Relaxed crystal structures

HfTaO3N (P21/c), relaxed in HSE06:
{"group": "P2_1/c", "cell": {"a": 10.093, "b": 5.098, "c": 5.228, "beta": 99.55}, "sites": [["Ta", "4e", 0.3997, 0.0441, 0.2176], ["N", "4e", 0.472, 0.7566, 0.4778], ["O", "4e", 0.2867, 0.3164, 0.3519], ["Hf", "4e", 0.8842, 0.0417, 0.2068], ["O", "4e", 0.778, 0.3387, 0.3424], ["O", "4e", 0.9765, 0.7566, 0.4802]]}

TiTaO3N (P21/c), relaxed in HSE06:
{"group": "P2_1/c", "cell": {"a": 9.795, "b": 4.961, "c": 5.138, "beta": 100.49}, "sites": [["Ta", "4e", 0.3936, 0.0481, 0.2126], ["N", "4e", 0.4719, 0.7551, 0.4783], ["O", "4e", 0.2746, 0.3234, 0.3473], ["Ti", "4e", 0.8893, 0.0619, 0.2244], ["O", "4e", 0.7853, 0.3197, 0.3624], ["O", "4e", 0.9793, 0.7637, 0.4428]]}

Hf2TaO5N (P21/c), relaxed in HSE06:
{"group": "P2_1/c", "cell": {"a": 6.692, "b": 5.11, "c": 12.18, "beta": 103.56}, "sites": [["Ta", "4e", 0.9047, 0.0436, 0.3085], ["Hf", "4e", 0.5679, 0.049, 0.6452], ["Hf", "4e", 0.2314, 0.0364, 0.9769], ["N", "4e", 0.1233, 0.76, 0.3366], ["O", "4e", 0.8004, 0.7513, 0.676], ["O", "4e", 0.4722, 0.7572, 0.0106], ["O", "4e", 0.9229, 0.3092, 0.4272], ["O", "4e", 0.5929, 0.3427, 0.76], ["O", "4e", 0.2528, 0.3209, 0.0998]]}

ScTa2O5N (P21/c), relaxed in HSE06:
{"group": "P2_1/c", "cell": {"a": 6.553, "b": 5.042, "c": 12.013, "beta": 103.29}, "sites": [["Sc", "4e", 0.8964, 0.0418, 0.3106], ["Ta", "4e", 0.5692, 0.0508, 0.6405], ["Ta", "4e", 0.2376, 0.0442, 0.9773], ["O", "4e", 0.1451, 0.7528, 0.347], ["O", "4e", 0.7944, 0.7633, 0.6718], ["N", "4e", 0.4645, 0.7565, 0.0115], ["O", "4e", 0.9209, 0.3448, 0.4266], ["O", "4e", 0.5763, 0.3186, 0.7607], ["O", "4e", 0.2591, 0.3245, 0.0922]]}

Hf2TaO5N (P21/c), relaxed in HSE06:
{"group": "P2_1/c", "cell": {"a": 7.914, "b": 5.104, "c": 10.637, "beta": 109.29}, "sites": [["Ta", "4e", 0.0455, 0.0508, 0.167], ["Hf", "4e", 0.7179, 0.0454, 0.497], ["Hf", "4e", 0.3797, 0.0328, 0.8286], ["N", "4e", 0.1553, 0.7664, 0.3059], ["O", "4e", 0.8359, 0.7451, 0.6399], ["O", "4e", 0.5034, 0.7546, 0.9757], ["O", "4e", 0.211, 0.3093, 0.1402], ["O", "4e", 0.8883, 0.3293, 0.471], ["O", "4e", 0.5519, 0.3184, 0.8083]]}

Hf2TaO5N (P21/c), relaxed in r2SCAN:
{"group": "P2_1/c", "cell": {"a": 7.911, "b": 5.108, "c": 10.64, "beta": 109.16}, "sites": [["Ta", "4e", 0.046, 0.0504, 0.1673], ["Hf", "4e", 0.7178, 0.0457, 0.4972], ["Hf", "4e", 0.3801, 0.0331, 0.8289], ["N", "4e", 0.1559, 0.7662, 0.3057], ["O", "4e", 0.8356, 0.745, 0.6391], ["O", "4e", 0.5036, 0.7547, 0.9751], ["O", "4e", 0.2109, 0.3099, 0.14], ["O", "4e", 0.8877, 0.3288, 0.4705], ["O", "4e", 0.5511, 0.3189, 0.8081]]}

Hf2TaO5N (P21/c), relaxed in HSE06:
{"group": "P2_1/c", "cell": {"a": 15.223, "b": 5.122, "c": 5.25, "beta": 99.55}, "sites": [["Ta", "4e", 0.4337, 0.0442, 0.2177], ["N", "4e", 0.4815, 0.7569, 0.477], ["O", "4e", 0.3592, 0.3168, 0.3512], ["Hf", "4e", 0.7539, 0.0414, 0.2076], ["O", "4e", 0.6839, 0.3392, 0.3431], ["O", "4e", 0.8142, 0.7576, 0.4808], ["Hf", "4e", 0.0934, 0.041, 0.2067], ["O", "4e", 0.0231, 0.3311, 0.3454], ["O", "4e", 0.1535, 0.7559, 0.479]]}

Hf2TaO5N (Pca21), relaxed in HSE06:
{"group": "Pca2_1", "cell": {"a": 5.717, "b": 14.573, "c": 5.173}, "sites": [["Ta", "4a", 0.9233, 0.925, 0.25], ["Hf", "4a", 0.9322, 0.2455, 0.2625], ["Hf", "4a", 0.932, 0.5849, 0.2619], ["N", "4a", 0.1326, 0.0099, 0.415], ["O", "4a", 0.1437, 0.3397, 0.4322], ["O", "4a", 0.1472, 0.6779, 0.4382], ["O", "4a", 0.1323, 0.8289, 0.1017], ["O", "4a", 0.1433, 0.1577, 0.062], ["O", "4a", 0.1455, 0.4914, 0.0886]]}

Hf2TaO5N (P-1), relaxed in HSE06:
{"group": "P-1", "cell": {"a": 6.684, "b": 5.111, "c": 12.191, "alpha": 89.8, "beta": 103.64, "gamma": 90.09}, "sites": [["Ta", "2i", 0.2424, 0.0512, 0.9762], ["Ta", "2i", 0.5733, 0.4659, 0.138], ["Hf", "2i", 0.8993, 0.0394, 0.3067], ["Hf", "2i", 0.2303, 0.4575, 0.4775], ["Hf", "2i", 0.5623, 0.0395, 0.6472], ["Hf", "2i", 0.8991, 0.4534, 0.8148], ["N", "2i", 0.4616, 0.7562, 0.0065], ["N", "2i", 0.7968, 0.7386, 0.1699], ["O", "2i", 0.1415, 0.758, 0.3412], ["O", "2i", 0.4696, 0.7451, 0.5099], ["O", "2i", 0.8017, 0.7544, 0.679], ["O", "2i", 0.1348, 0.7479, 0.8476], ["O", "2i", 0.2555, 0.3209, 0.0909], ["O", "2i", 0.5884, 0.1932, 0.2569], ["O", "2i", 0.9229, 0.3252, 0.4277], ["O", "2i", 0.2571, 0.1711, 0.5975], ["O", "2i", 0.5858, 0.3256, 0.7689], ["O", "2i", 0.9212, 0.1634, 0.9323]]}
